Relaxed point defects in GaSbHgTe (Pmn21)

Each is one defect in a periodic cell, named by the atoms that it adds and removes. Nearby atoms may have rearranged, and its site needn't be the most stable one. Unless it was free, the lattice is the bulk crystal's, which may come from another functional.

Te in place of one Ga atom (Ga11Hg12Sb12Te13, charge +2, atomic moments summing to 0.6 μB), relaxed in r2SCAN+rVV10:
48
Lattice="0 8.9768 -6.3264 0 8.9768 6.3264 13.195 0 0" pbc="T T T"
Sb 6.599 9.933 -4.845
Sb 2.399 9.87 -4.731
Sb 10.799 9.874 -4.733
Ga 6.597 7.858 -3.207
Ga 2.208 7.766 -3.114
Ga 10.984 7.768 -3.115
Hg 2.187 12.043 -3.093
Hg 11.004 12.042 -3.089
Hg 6.597 11.944 -3.03
Sb 4.422 8.029 -1.697
Sb 8.772 8.028 -1.695
Sb 13.193 8.051 -1.703
Te 0.003 3.779 -1.608
Te 0.001 12.362 -1.351
Te 4.399 3.414 -1.314
Te 8.798 3.412 -1.322
Te 4.381 12.358 -1.337
Te 8.812 12.358 -1.335
Te 0.001 1.106 -0.052
Ga 4.468 1.098 -0.105
Ga 8.727 1.099 -0.107
Ga 4.393 10.075 -0.027
Ga 8.799 10.075 -0.026
Ga 13.194 10.092 -0.028
Hg 4.479 14.951 0.028
Hg 8.696 14.952 0.029
Hg 4.449 6.001 0.105
Hg 8.754 5.993 0.099
Hg 13.191 6.099 0.173
Hg 13.192 14.816 0.262
Sb 2.191 9.924 1.444
Sb 11.003 9.928 1.445
Sb 6.596 9.954 1.433
Te 2.211 5.61 1.83
Te 10.982 5.613 1.838
Te 2.294 14.543 1.805
Te 10.889 14.549 1.8
Te 6.601 5.557 1.858
Te 6.589 14.532 1.85
Ga 2.244 7.903 3.132
Ga 6.595 7.891 3.061
Ga 10.945 7.91 3.134
Hg 2.279 11.948 3.223
Hg 10.925 11.96 3.217
Hg 6.594 11.944 3.266
Sb 13.192 7.728 4.589
Sb 4.435 8.017 4.591
Sb 8.753 8.018 4.592

Sb in place of one Te atom (Ga12Hg12Sb13Te11, charge -1), relaxed in r2SCAN+rVV10:
48
Lattice="0 8.9768 -6.3264 0 8.9768 6.3264 13.195 0 0" pbc="T T T"
Sb 6.599 9.933 -4.889
Sb 2.217 9.97 -4.878
Sb 10.98 9.97 -4.879
Ga 2.186 7.923 -3.204
Ga 6.598 7.899 -3.194
Ga 11.01 7.922 -3.205
Hg 6.603 11.957 -3.071
Hg 2.061 11.958 -3.012
Hg 11.149 11.955 -3.011
Sb -0.001 8.048 -1.691
Sb 4.391 8.042 -1.717
Sb 8.804 8.04 -1.718
Te 4.396 12.352 -1.351
Te 8.811 12.352 -1.353
Te 0.004 3.381 -1.325
Te 4.397 3.379 -1.326
Te 8.803 3.381 -1.326
Sb 0.007 12.385 -1.3
Ga 0.001 1.079 -0.025
Ga 4.397 1.065 -0.049
Ga 8.799 1.067 -0.05
Ga 0.002 10.12 -0.031
Ga 4.394 10.078 -0.021
Ga 8.805 10.078 -0.023
Hg 13.191 14.819 -0.004
Hg 4.384 5.995 0.07
Hg 8.811 5.998 0.074
Hg 13.192 5.981 0.074
Hg 4.381 14.921 0.086
Hg 8.807 14.92 0.084
Sb 2.194 9.916 1.463
Sb 6.601 9.931 1.456
Sb 11.005 9.918 1.464
Te 2.204 5.584 1.829
Te 6.596 5.581 1.82
Te 10.989 5.586 1.832
Te 2.178 14.594 1.847
Te 6.595 14.572 1.844
Te 11.011 14.593 1.845
Ga 2.188 7.877 3.14
Ga 6.596 7.875 3.128
Ga 11.005 7.879 3.141
Hg 2.199 11.982 3.228
Hg 11.003 11.983 3.23
Hg 6.601 11.972 3.251
Sb 4.396 7.99 4.613
Sb 8.795 7.99 4.613
Sb 13.193 8.001 4.646

Sb in place of one Hg atom (Ga12Hg11Sb13Te12, charge +3), loosely relaxed in r2SCAN+rVV10:
48
Lattice="0 8.9768 -6.3264 0 8.9768 6.3264 13.195 0 0" pbc="T T T"
Sb 6.594 9.897 -4.901
Sb 2.208 9.889 -4.844
Sb 10.977 9.887 -4.845
Ga 2.257 7.821 -3.169
Ga 10.934 7.823 -3.169
Ga 6.596 7.877 -3.228
Hg 6.602 11.899 -3.094
Hg 2.211 11.88 -3.026
Hg 10.996 11.875 -3.025
Sb -0.001 8.068 -1.694
Sb 4.43 8.063 -1.708
Sb 8.759 8.061 -1.706
Te 13.193 3.343 -1.391
Te 4.415 12.411 -1.371
Te 8.786 12.41 -1.372
Te 4.421 3.36 -1.265
Te 8.773 3.36 -1.268
Te 0.004 12.379 -1.345
Ga 4.42 10.128 -0.06
Ga 8.78 10.128 -0.059
Ga 4.394 1.026 -0.036
Ga 8.789 1.028 -0.039
Hg 4.561 5.973 -0.015
Hg 8.639 5.973 -0.01
Ga 13.19 1.046 0.069
Sb 13.191 5.744 0.098
Ga 0.003 10.148 0.068
Hg 4.446 14.962 0.094
Hg 8.737 14.961 0.09
Hg 13.185 14.992 0.083
Sb 2.237 9.992 1.446
Sb 6.6 9.981 1.433
Sb 10.964 9.989 1.446
Te 2.227 5.626 1.788
Te 10.963 5.621 1.793
Te 2.199 14.571 1.796
Te 10.982 14.57 1.798
Te 6.596 5.563 1.883
Te 6.593 14.538 1.863
Ga 6.594 7.919 3.078
Ga 2.199 7.984 3.135
Ga 10.993 7.982 3.136
Hg 10.815 12.049 3.202
Hg 2.379 12.054 3.202
Hg 6.596 11.962 3.273
Sb 4.414 7.984 4.589
Sb 8.774 7.986 4.588
Sb -0.001 8.057 4.601

Sb in place of one Hg atom (Ga12Hg11Sb13Te12, charge +1), loosely relaxed in r2SCAN+rVV10:
48
Lattice="0 8.9768 -6.3264 0 8.9768 6.3264 13.195 0 0" pbc="T T T"
Sb 2.197 9.928 -4.882
Sb 10.993 9.929 -4.883
Sb 6.593 9.962 -4.857
Ga 2.199 7.888 -3.197
Ga 6.597 7.887 -3.236
Ga 10.993 7.889 -3.198
Hg 6.593 11.997 -3.065
Hg 2.204 11.894 -3.029
Hg 11.01 11.887 -3.022
Sb 4.408 8.044 -1.749
Sb 8.783 8.041 -1.746
Sb 13.193 8.02 -1.706
Te 0.008 3.207 -1.568
Te 4.421 3.398 -1.313
Te 8.787 3.401 -1.312
Te 0.007 12.371 -1.319
Te 4.399 12.381 -1.318
Te 8.798 12.373 -1.327
Ga 4.43 10.068 -0.061
Ga 8.769 10.068 -0.058
Ga 4.409 1.1 -0.021
Ga 8.775 1.104 -0.017
Ga 13.192 1.064 -0.025
Hg 4.435 6.003 0.023
Hg 8.762 6.001 0.027
Ga 0.002 10.078 -0.031
Hg 4.4 14.981 0.075
Hg 8.79 14.968 0.068
Hg 13.188 14.957 0.107
Sb 13.177 5.633 0.182
Sb 2.223 9.933 1.401
Sb 6.6 9.943 1.449
Sb 10.977 9.935 1.403
Te 6.594 5.595 1.815
Te 2.208 14.579 1.821
Te 6.595 14.563 1.817
Te 10.977 14.578 1.825
Te 2.327 5.628 1.973
Te 10.844 5.631 1.998
Ga 6.595 7.894 3.114
Ga 2.202 7.989 3.169
Ga 10.978 7.995 3.176
Hg 2.371 11.984 3.15
Hg 6.605 11.986 3.233
Hg 10.837 11.983 3.156
Sb 4.408 8.046 4.618
Sb 8.773 8.047 4.627
Sb 13.188 8.009 4.627

Sb in place of one Hg atom (Ga12Hg11Sb13Te12, charge +2, atomic moments summing to 0.6 μB), loosely relaxed in r2SCAN+rVV10:
48
Lattice="0 8.9768 -6.3264 0 8.9768 6.3264 13.195 0 0" pbc="T T T"
Sb 2.206 9.906 -4.868
Sb 6.594 9.933 -4.877
Sb 10.984 9.905 -4.871
Ga 2.23 7.855 -3.188
Ga 6.596 7.885 -3.228
Ga 10.961 7.856 -3.189
Hg 6.596 11.959 -3.081
Hg 2.206 11.876 -3.023
Hg 11.002 11.871 -3.021
Sb 4.417 8.056 -1.726
Sb 8.773 8.054 -1.724
Sb 13.192 8.081 -1.719
Te 0.002 3.261 -1.466
Te 4.426 3.385 -1.291
Te 8.777 3.387 -1.288
Te 0.004 12.376 -1.329
Te 4.405 12.398 -1.343
Te 8.794 12.393 -1.349
Ga 4.427 10.101 -0.057
Ga 8.774 10.1 -0.056
Ga 13.193 1.043 0.02
Ga 4.406 1.067 -0.033
Ga 8.78 1.071 -0.031
Hg 4.484 5.992 0.008
Hg 8.708 5.994 0.014
Ga 0.002 10.121 0.027
Sb 13.184 5.709 0.121
Hg 4.417 14.974 0.085
Hg 8.767 14.966 0.079
Hg 13.188 14.966 0.1
Sb 2.23 9.959 1.428
Sb 6.601 9.963 1.444
Sb 10.971 9.96 1.43
Te 6.594 5.585 1.847
Te 2.204 14.568 1.816
Te 6.594 14.558 1.838
Te 10.979 14.569 1.815
Te 2.266 5.611 1.874
Te 10.915 5.612 1.888
Ga 6.595 7.909 3.099
Ga 2.197 7.973 3.147
Ga 10.989 7.975 3.151
Hg 2.373 12.01 3.186
Hg 6.604 11.983 3.249
Hg 10.828 12.012 3.187
Sb 4.407 8.015 4.601
Sb 8.777 8.016 4.606
Sb 13.191 8.02 4.613

Hg in place of one Te atom (Ga12Hg13Sb12Te11, charge +2), relaxed in r2SCAN+rVV10:
48
Lattice="0 8.9768 -6.3264 0 8.9768 6.3264 13.195 0 0" pbc="T T T"
Sb 2.18 9.87 -4.898
Sb 6.602 9.944 -4.854
Sb 11.028 9.87 -4.892
Hg 2.54 11.998 -3.276
Hg 10.667 12.004 -3.275
Ga 2.22 7.83 -3.203
Ga 10.973 7.835 -3.194
Ga 6.593 7.876 -3.214
Hg 6.602 11.989 -3.073
Sb 0 7.958 -1.753
Sb 4.406 7.986 -1.717
Sb 8.779 7.992 -1.721
Te 0.003 3.426 -1.329
Te 4.405 3.393 -1.325
Te 8.798 3.389 -1.324
Hg 0.02 12.227 -1.312
Te 4.402 12.385 -1.264
Te 8.801 12.396 -1.268
Ga 0.004 1.145 -0.058
Ga 4.415 10.039 -0.066
Ga 8.783 10.048 -0.073
Ga 4.417 1.114 -0.019
Ga 8.793 1.111 -0.013
Hg 4.427 5.957 0.087
Hg 8.742 5.957 0.076
Hg 13.188 5.979 0.131
Ga 0.001 9.796 0.098
Hg 4.426 15.02 0.087
Hg 8.766 15.032 0.092
Hg 13.191 15.175 0.228
Sb 6.603 9.951 1.431
Sb 2.241 9.953 1.458
Sb 10.955 9.96 1.453
Te 2.223 14.512 1.801
Te 6.598 14.55 1.831
Te 10.968 14.518 1.809
Te 2.191 5.618 1.858
Te 6.591 5.594 1.867
Te 10.983 5.622 1.851
Ga 6.601 7.917 3.106
Ga 2.22 7.903 3.165
Ga 10.981 7.908 3.159
Hg 2.199 11.953 3.293
Hg 6.602 11.96 3.253
Hg 11.001 11.956 3.292
Sb 0.001 8.064 4.595
Sb 4.428 8.055 4.615
Sb 8.776 8.06 4.613

Hg in place of one Te atom (Ga12Hg13Sb12Te11, charge -2), loosely relaxed in r2SCAN+rVV10:
48
Lattice="0 8.9768 -6.3264 0 8.9768 6.3264 13.195 0 0" pbc="T T T"
Sb 6.588 9.866 -4.925
Sb 11.013 9.948 -4.884
Sb 2.18 10.121 -4.755
Hg 6.569 12.076 -3.369
Ga 11.02 7.848 -3.257
Ga 2.179 7.907 -3.285
Ga 6.593 7.884 -3.124
Hg 10.932 11.555 -2.636
Hg 1.991 11.587 -2.241
Sb 0.008 7.859 -1.731
Sb 4.348 8.036 -1.701
Sb 8.842 8.041 -1.706
Te 0.002 3.468 -1.368
Te 4.361 3.377 -1.349
Te 8.842 3.375 -1.343
Te 4.592 12.35 -1.317
Te 8.562 12.352 -1.305
Hg 12.871 12.822 -1.174
Ga 0.033 10.242 -0.608
Hg 0.069 15.197 -0.059
Ga 4.321 1.082 -0.009
Ga 8.816 1.061 -0.047
Ga 0.045 1.214 -0.005
Ga 4.44 10.076 0.026
Ga 8.799 10.072 0.034
Hg 4.343 14.927 0.038
Hg 4.169 5.993 0.106
Hg 9.017 5.999 0.101
Hg 8.881 14.933 0.052
Hg 0.024 5.952 0.217
Sb 2.085 9.933 1.276
Sb 11.156 9.937 1.276
Sb 6.614 9.899 1.532
Te 6.594 5.665 1.701
Te 11.07 14.545 1.778
Te 2.162 14.572 1.789
Te 6.609 14.624 1.807
Te 2.17 5.479 2.019
Te 11.032 5.505 1.997
Ga 2.184 7.924 3.023
Ga 11.017 7.941 3.036
Ga 6.584 7.852 3.2
Hg 2.18 11.891 3.17
Hg 11.018 11.885 3.174
Hg 6.602 12.039 3.228
Sb 0.012 8.263 4.538
Sb 4.333 8.037 4.598
Sb 8.842 8.015 4.581

Hg in place of one Te atom (Ga12Hg13Sb12Te11, charge -4), loosely relaxed in r2SCAN+rVV10:
48
Lattice="0 8.9768 -6.3264 0 8.9768 6.3264 13.195 0 0" pbc="T T T"
Sb 10.95 9.88 -4.998
Sb 2.206 10.195 -4.772
Sb 6.562 10.232 -4.763
Hg 11.931 12.038 -3.539
Ga 2.203 8.021 -3.28
Ga 6.574 8.02 -3.322
Ga 10.98 7.971 -3.163
Hg 1.29 12.118 -2.395
Hg 6.738 11.988 -2.181
Sb 4.396 8.057 -1.751
Sb 0.029 8.028 -1.72
Sb 8.744 8.083 -1.741
Te 3.991 12.313 -1.549
Te 4.383 3.336 -1.356
Te 8.838 3.34 -1.366
Te 9.455 12.31 -1.42
Te 13.16 3.337 -1.316
Hg 12.268 12.37 -0.643
Hg 0.231 14.738 -0.304
Ga 0.027 10.089 -0.087
Ga 4.347 10.139 -0.081
Ga 0.071 0.981 -0.026
Ga 4.383 1.029 0.029
Ga 8.669 1.017 -0.035
Hg 0.053 5.957 0.033
Hg 4.396 5.984 0.027
Hg 8.657 5.997 0.013
Ga 8.928 10.107 -0.017
Hg 4.342 14.806 -0.049
Hg 8.889 14.788 0.094
Sb 2.192 9.934 1.446
Sb 6.617 10.022 1.364
Sb 11.067 9.776 1.534
Te 10.938 5.663 1.727
Te 2.222 5.534 1.812
Te 6.558 5.492 1.849
Te 6.576 14.61 1.79
Te 2.189 14.651 1.841
Te 11.132 14.691 1.854
Ga 2.248 7.86 3.039
Ga 6.577 7.87 2.992
Hg 11.029 12.031 3.083
Hg 2.151 12.026 3.209
Hg 6.603 12.012 3.235
Ga 10.941 7.826 3.254
Sb 0.07 8.038 4.535
Sb 8.691 7.918 4.633
Sb 4.416 8.001 4.578

Hg in place of one Te atom (Ga12Hg13Sb12Te11, charge +1, atomic moments summing to 0.5 μB), relaxed in r2SCAN+rVV10:
48
Lattice="0 8.9768 -6.3264 0 8.9768 6.3264 13.195 0 0" pbc="T T T"
Sb 2.166 9.875 -4.869
Sb 11.04 9.875 -4.867
Sb 6.6 9.939 -4.846
Hg 2.521 12.017 -3.255
Hg 10.687 12.019 -3.255
Ga 2.183 7.82 -3.188
Ga 11.013 7.825 -3.183
Ga 6.598 7.876 -3.187
Hg 6.601 11.991 -3.067
Sb 0.002 7.92 -1.701
Sb 4.391 7.99 -1.716
Sb 8.802 7.996 -1.715
Te 0.005 3.401 -1.355
Te 4.39 3.384 -1.318
Te 8.816 3.377 -1.318
Te 8.798 12.377 -1.253
Hg 0 12.416 -1.219
Te 4.405 12.373 -1.248
Ga 0.004 1.144 -0.051
Ga 0.01 10.007 -0.126
Ga 4.402 1.101 -0.004
Ga 8.803 1.096 0.002
Ga 4.394 10.028 -0.029
Ga 8.807 10.033 -0.027
Hg 13.179 14.995 0.001
Hg 13.184 5.905 0.11
Hg 4.412 5.961 0.094
Hg 8.761 5.956 0.083
Hg 4.395 15.005 0.125
Hg 8.795 15.007 0.118
Sb 2.177 9.932 1.416
Sb 6.601 9.937 1.45
Sb 11.031 9.934 1.409
Te 2.164 14.528 1.791
Te 11.019 14.528 1.801
Te 6.599 14.556 1.845
Te 2.185 5.63 1.871
Te 6.593 5.601 1.873
Te 10.988 5.63 1.87
Ga 6.599 7.915 3.148
Ga 2.208 7.935 3.157
Ga 10.993 7.94 3.152
Hg 2.22 11.946 3.236
Hg 10.988 11.938 3.238
Hg 6.602 11.957 3.269
Sb 4.404 8.039 4.634
Sb 8.796 8.043 4.631
Sb 0.001 8.092 4.598

Hg in place of one Te atom (Ga12Hg13Sb12Te11, charge -1, atomic moments summing to 0.5 μB), loosely relaxed in r2SCAN+rVV10:
48
Lattice="0 8.9768 -6.3264 0 8.9768 6.3264 13.195 0 0" pbc="T T T"
Sb 6.592 9.923 -4.89
Sb 11.054 9.883 -4.911
Sb 2.191 10.106 -4.754
Ga 2.195 7.883 -3.302
Ga 6.578 7.888 -3.174
Ga 11.024 7.88 -3.154
Hg 6.502 12.005 -3.151
Hg 10.712 11.96 -3.207
Hg 1.733 11.427 -2.203
Sb 0.054 7.866 -1.706
Sb 4.356 8.016 -1.705
Sb 8.799 8.064 -1.715
Te 0 3.419 -1.364
Te 4.366 12.352 -1.355
Te 4.383 3.399 -1.338
Te 8.85 3.385 -1.342
Te 8.663 12.405 -1.324
Hg 12.458 12.686 -1.108
Ga 0.199 10.155 -0.405
Ga 4.35 1.116 0.004
Ga 8.809 1.087 -0.027
Ga 0.09 1.151 -0.039
Ga 4.465 10.088 -0.019
Ga 8.861 10.103 -0.017
Hg 4.453 14.933 0.026
Hg 8.899 15.025 0.045
Hg 0.094 15.052 0.007
Hg 4.24 5.997 0.137
Hg 8.828 6.003 0.067
Hg 0.175 5.915 0.186
Sb 11.196 9.982 1.278
Sb 2.207 9.892 1.384
Sb 6.655 9.953 1.466
Te 6.583 5.623 1.788
Te 11.028 5.631 1.844
Te 2.236 14.534 1.775
Te 6.66 14.599 1.802
Te 11.048 14.605 1.825
Te 2.211 5.406 2.041
Ga 2.218 7.838 3.059
Ga 6.584 7.9 3.139
Ga 11.054 7.98 3.073
Hg 2.194 11.901 3.217
Hg 11.012 11.943 3.159
Hg 6.6 12.013 3.249
Sb 0.049 8.128 4.57
Sb 4.372 8.054 4.614
Sb 8.83 8.074 4.553

Hg in place of one Te atom (Ga12Hg13Sb12Te11, charge -3, atomic moments summing to 0.5 μB), loosely relaxed in r2SCAN+rVV10:
48
Lattice="0 8.9768 -6.3264 0 8.9768 6.3264 13.195 0 0" pbc="T T T"
Sb 11.066 9.848 -4.94
Sb 6.572 9.994 -4.891
Sb 2.2 10.25 -4.683
Hg 12.153 12.049 -3.587
Ga 2.167 7.985 -3.317
Ga 6.591 7.939 -3.221
Ga 11.029 7.89 -3.128
Hg 6.613 11.967 -2.953
Hg 1.365 12.154 -1.945
Sb 4.361 8.061 -1.757
Sb 0.057 7.958 -1.68
Sb 8.785 8.058 -1.709
Te 4.256 12.337 -1.464
Te 8.869 3.362 -1.352
Te 8.963 12.328 -1.423
Te 13.173 3.347 -1.324
Te 4.391 3.365 -1.33
Hg 11.813 12.428 -0.702
Hg 0.264 14.639 -0.427
Ga 0.08 10.23 -0.312
Ga 0.154 1.01 -0.035
Ga 4.287 1.059 0.017
Ga 8.8 1.074 -0.009
Hg 4.302 6.022 0.044
Ga 4.386 10.119 -0.048
Ga 8.868 10.1 0.007
Hg 4.39 14.858 0.007
Hg 0.083 5.924 0.12
Hg 8.752 5.981 0.062
Hg 8.815 14.821 0.119
Sb 11.118 9.825 1.429
Sb 2.162 9.962 1.391
Sb 6.612 9.967 1.429
Te 6.554 5.606 1.827
Te 10.97 5.652 1.824
Te 2.158 14.611 1.788
Te 11.123 14.665 1.795
Te 2.245 5.487 1.899
Te 6.569 14.581 1.852
Ga 2.221 7.878 3.005
Ga 6.577 7.913 3.127
Hg 11.05 12.013 3.068
Ga 10.963 7.914 3.211
Hg 2.184 12 3.214
Hg 6.611 11.97 3.273
Sb 0.068 8.043 4.545
Sb 4.357 8.021 4.604
Sb 8.754 7.963 4.676

Hg in place of one Sb atom (Ga12Hg13Sb11Te12, charge +1), relaxed in r2SCAN+rVV10:
48
Lattice="0 8.9768 -6.3264 0 8.9768 6.3264 13.195 0 0" pbc="T T T"
Sb 2.223 9.886 -4.956
Sb 10.904 9.943 -4.902
Sb 6.577 9.997 -4.833
Hg 2.235 12.044 -3.262
Ga 2.182 7.902 -3.201
Ga 6.597 7.909 -3.218
Ga 11.004 7.927 -3.188
Hg 10.948 12.126 -3.245
Hg 6.595 11.984 -2.992
Sb 8.796 8.032 -1.723
Sb 13.193 7.971 -1.712
Sb 4.394 8.052 -1.738
Te 13.184 3.421 -1.418
Te 0.006 12.264 -1.45
Te 4.328 12.352 -1.367
Te 8.844 12.373 -1.353
Te 4.407 3.399 -1.333
Te 8.802 3.442 -1.323
Ga 4.451 1.103 -0.067
Ga 8.702 1.148 -0.057
Ga 8.83 10.078 -0.051
Hg 4.591 14.934 -0.071
Hg 8.595 14.964 -0.067
Hg 4.442 6.001 0.037
Ga 0.012 10.016 -0.016
Ga 4.361 10.076 -0.036
Ga 13.139 1.326 0.106
Hg 8.801 6.024 0.114
Hg 0.007 5.972 0.154
Hg 0.019 14.214 0.578
Sb 6.603 9.995 1.374
Sb 2.205 9.841 1.489
Sb 10.997 9.896 1.473
Te 6.598 5.572 1.817
Te 2.258 5.667 1.836
Te 2.42 14.595 1.806
Te 10.797 14.646 1.771
Te 10.999 5.769 1.923
Te 6.598 14.547 1.881
Ga 6.6 7.922 2.964
Hg 2.273 11.945 3.19
Hg 10.908 12.015 3.156
Ga 2.297 7.877 3.346
Hg 6.611 11.931 3.272
Ga 10.916 8.034 3.407
Hg 0.037 8.138 4.439
Sb 4.558 8.064 4.578
Sb 8.627 8.104 4.595

Hg in place of one Sb atom (Ga12Hg13Sb11Te12, charge +3), loosely relaxed in r2SCAN+rVV10:
48
Lattice="0 8.9768 -6.3264 0 8.9768 6.3264 13.195 0 0" pbc="T T T"
Sb 2.266 9.891 -4.896
Sb 6.597 9.892 -4.854
Sb 10.933 9.894 -4.888
Ga 2.219 7.886 -3.174
Ga 6.59 7.856 -3.173
Ga 10.973 7.884 -3.173
Hg 2.266 11.921 -3.073
Hg 10.917 11.921 -3.062
Hg 6.601 11.955 -3.112
Sb 13.193 7.993 -1.755
Sb 4.397 8.009 -1.683
Sb 8.788 7.999 -1.69
Te 0.005 3.431 -1.365
Te -0.001 12.331 -1.412
Te 4.456 3.407 -1.285
Te 8.777 3.409 -1.286
Te 4.419 12.337 -1.343
Te 8.765 12.344 -1.332
Ga 13.189 10.039 -0.101
Ga 4.451 1.107 -0.047
Ga 8.747 1.114 -0.038
Ga 8.732 10.048 -0.04
Ga 4.43 10.051 -0.023
Hg 4.507 14.891 -0.039
Hg 8.69 14.918 -0.047
Hg 0.003 6.041 0.099
Hg 4.435 5.978 0.114
Hg 8.795 5.975 0.114
Ga 0.001 1.374 0.211
Hg 0 14.174 0.743
Sb 2.168 10.036 1.422
Sb 10.999 10.024 1.4
Sb 6.59 9.961 1.487
Te 6.6 14.557 1.829
Te 2.16 5.557 1.857
Te 6.609 5.569 1.863
Te 11.043 5.557 1.869
Te 2.428 14.562 1.872
Te 10.764 14.562 1.868
Ga 2.522 7.886 2.875
Ga 10.679 7.892 2.879
Ga 6.594 7.887 3.089
Hg 6.62 12.021 3.245
Hg 2.299 11.975 3.325
Hg 10.922 11.962 3.302
Hg 13.142 8.672 4.192
Sb 4.447 8.035 4.626
Sb 8.746 8.056 4.617

Hg in place of one Sb atom (Ga12Hg13Sb11Te12, charge -1), relaxed in r2SCAN+rVV10:
48
Lattice="0 8.9768 -6.3264 0 8.9768 6.3264 13.195 0 0" pbc="T T T"
Sb 11.071 9.944 -4.973
Sb 2.126 9.962 -4.968
Sb 6.605 10.027 -4.822
Ga 2.146 7.926 -3.253
Ga 6.595 7.944 -3.184
Ga 11.047 7.912 -3.248
Hg 2.257 12.011 -3.184
Hg 10.955 12.005 -3.197
Hg 6.616 11.997 -2.939
Sb 0 7.98 -1.677
Sb 4.353 8.041 -1.744
Sb 8.835 8.027 -1.742
Te 4.357 3.368 -1.37
Te 8.839 3.369 -1.359
Te 13.189 3.632 -1.388
Te 0.003 12.114 -1.399
Te 4.348 12.369 -1.283
Te 8.875 12.363 -1.272
Hg 13.184 14.785 -0.49
Ga 0.003 1.274 -0.303
Ga 4.411 1.109 0.01
Ga 8.789 1.097 -0.001
Hg 4.379 5.95 0.006
Hg 8.785 5.953 0.027
Ga 8.859 10.043 -0.008
Ga 4.345 10.055 -0.007
Ga 0 9.936 0.086
Hg 4.428 14.966 0.163
Hg 8.758 14.956 0.178
Hg 0.005 6.043 0.251
Sb 6.602 9.929 1.411
Sb 2.204 9.847 1.577
Sb 10.997 9.83 1.583
Te 11.122 14.638 1.693
Te 2.067 14.653 1.686
Te 6.58 5.568 1.8
Te 2.271 5.674 1.897
Te 10.923 5.663 1.885
Te 6.587 14.561 1.939
Ga 6.594 7.872 3.059
Hg 2.149 12.097 3.108
Hg 11.032 12.084 3.109
Hg 6.605 11.897 3.296
Ga 2.282 7.873 3.449
Ga 10.911 7.849 3.455
Hg -0.001 8.209 4.502
Sb 4.549 8.025 4.687
Sb 8.64 8.007 4.688

Hg in place of one Sb atom (Ga12Hg13Sb11Te12, charge -3), relaxed in r2SCAN+rVV10:
48
Lattice="0 8.9768 -6.3264 0 8.9768 6.3264 13.195 0 0" pbc="T T T"
Sb 6.6 9.899 -4.9
Sb 2.154 9.956 -4.814
Sb 11.046 9.958 -4.814
Ga 2.209 7.876 -3.179
Ga 6.595 7.891 -3.185
Ga 10.988 7.878 -3.179
Hg 6.61 12.006 -3.179
Hg 2.168 11.979 -2.998
Hg 11.052 11.985 -2.998
Sb 0 8.033 -1.694
Sb 4.409 8.052 -1.696
Sb 8.783 8.055 -1.7
Te 0.001 3.342 -1.288
Te 4.397 3.325 -1.325
Te 8.79 3.322 -1.327
Te 4.465 12.424 -1.341
Te 8.751 12.422 -1.337
Te 0.012 12.471 -1.224
Ga 0.002 0.909 -0.099
Ga -0.001 10.112 -0.064
Ga 4.414 10.134 -0.05
Ga 4.346 1.033 0.001
Ga 8.853 1.032 0.001
Hg 0.003 5.903 -0.001
Hg 4.398 5.949 0.026
Hg 8.78 5.951 0.017
Ga 8.787 10.131 -0.046
Hg 4.308 15.043 0.12
Hg 8.868 15.037 0.128
Hg 13.177 15.301 0.091
Sb 2.229 9.879 1.398
Sb 10.972 9.871 1.406
Sb 6.6 9.905 1.453
Te 10.958 5.519 1.739
Te 2.229 5.525 1.755
Te 6.595 5.654 1.83
Te 6.586 14.587 1.829
Te 2.218 14.516 1.948
Te 10.96 14.513 1.958
Ga 2.07 7.82 3.108
Ga 11.126 7.8 3.108
Hg 2.155 11.873 3.248
Hg 6.592 11.96 3.227
Ga 6.599 7.919 3.259
Hg 11.036 11.867 3.254
Hg 13.193 8.17 4.42
Sb 4.306 8.028 4.558
Sb 8.889 8.023 4.563

Hg in place of one Sb atom (Ga12Hg13Sb11Te12, charge +2, atomic moments summing to 0.5 μB), relaxed in r2SCAN+rVV10:
48
Lattice="0 8.9768 -6.3264 0 8.9768 6.3264 13.195 0 0" pbc="T T T"
Sb 2.255 9.904 -4.912
Sb 6.595 9.946 -4.856
Sb 10.932 9.919 -4.897
Ga 2.193 7.901 -3.181
Ga 6.592 7.888 -3.202
Ga 10.995 7.905 -3.18
Hg 2.265 12.027 -3.177
Hg 10.927 12.037 -3.156
Hg 6.604 11.967 -3.062
Sb 4.396 8.043 -1.716
Sb 8.791 8.031 -1.717
Sb 13.19 7.98 -1.725
Te 13.19 3.418 -1.41
Te 0.005 12.303 -1.443
Te 4.386 12.36 -1.358
Te 4.423 3.415 -1.304
Te 8.792 3.43 -1.304
Te 8.802 12.367 -1.343
Ga 4.45 1.11 -0.062
Ga 8.74 1.13 -0.054
Ga 0.002 10.037 -0.066
Hg 8.632 14.959 -0.054
Ga 4.4 10.076 -0.036
Ga 8.781 10.071 -0.047
Hg 4.55 14.935 -0.048
Hg 0.007 5.982 0.115
Hg 4.457 6.01 0.075
Hg 8.777 6.016 0.097
Ga 13.187 1.371 0.171
Hg 0.005 14.19 0.653
Sb 2.188 9.962 1.439
Sb 6.596 9.985 1.43
Sb 11.001 9.965 1.426
Te 2.215 5.644 1.843
Te 6.605 5.579 1.844
Te 2.417 14.592 1.835
Te 10.78 14.606 1.817
Te 11.005 5.66 1.87
Te 6.597 14.553 1.855
Ga 6.589 7.914 3.034
Ga 2.335 7.928 3.135
Ga 10.843 7.957 3.141
Hg 2.291 11.974 3.248
Hg 10.903 11.991 3.218
Hg 6.611 11.972 3.271
Hg 13.19 8.281 4.334
Sb 4.48 8.058 4.594
Sb 8.698 8.085 4.594
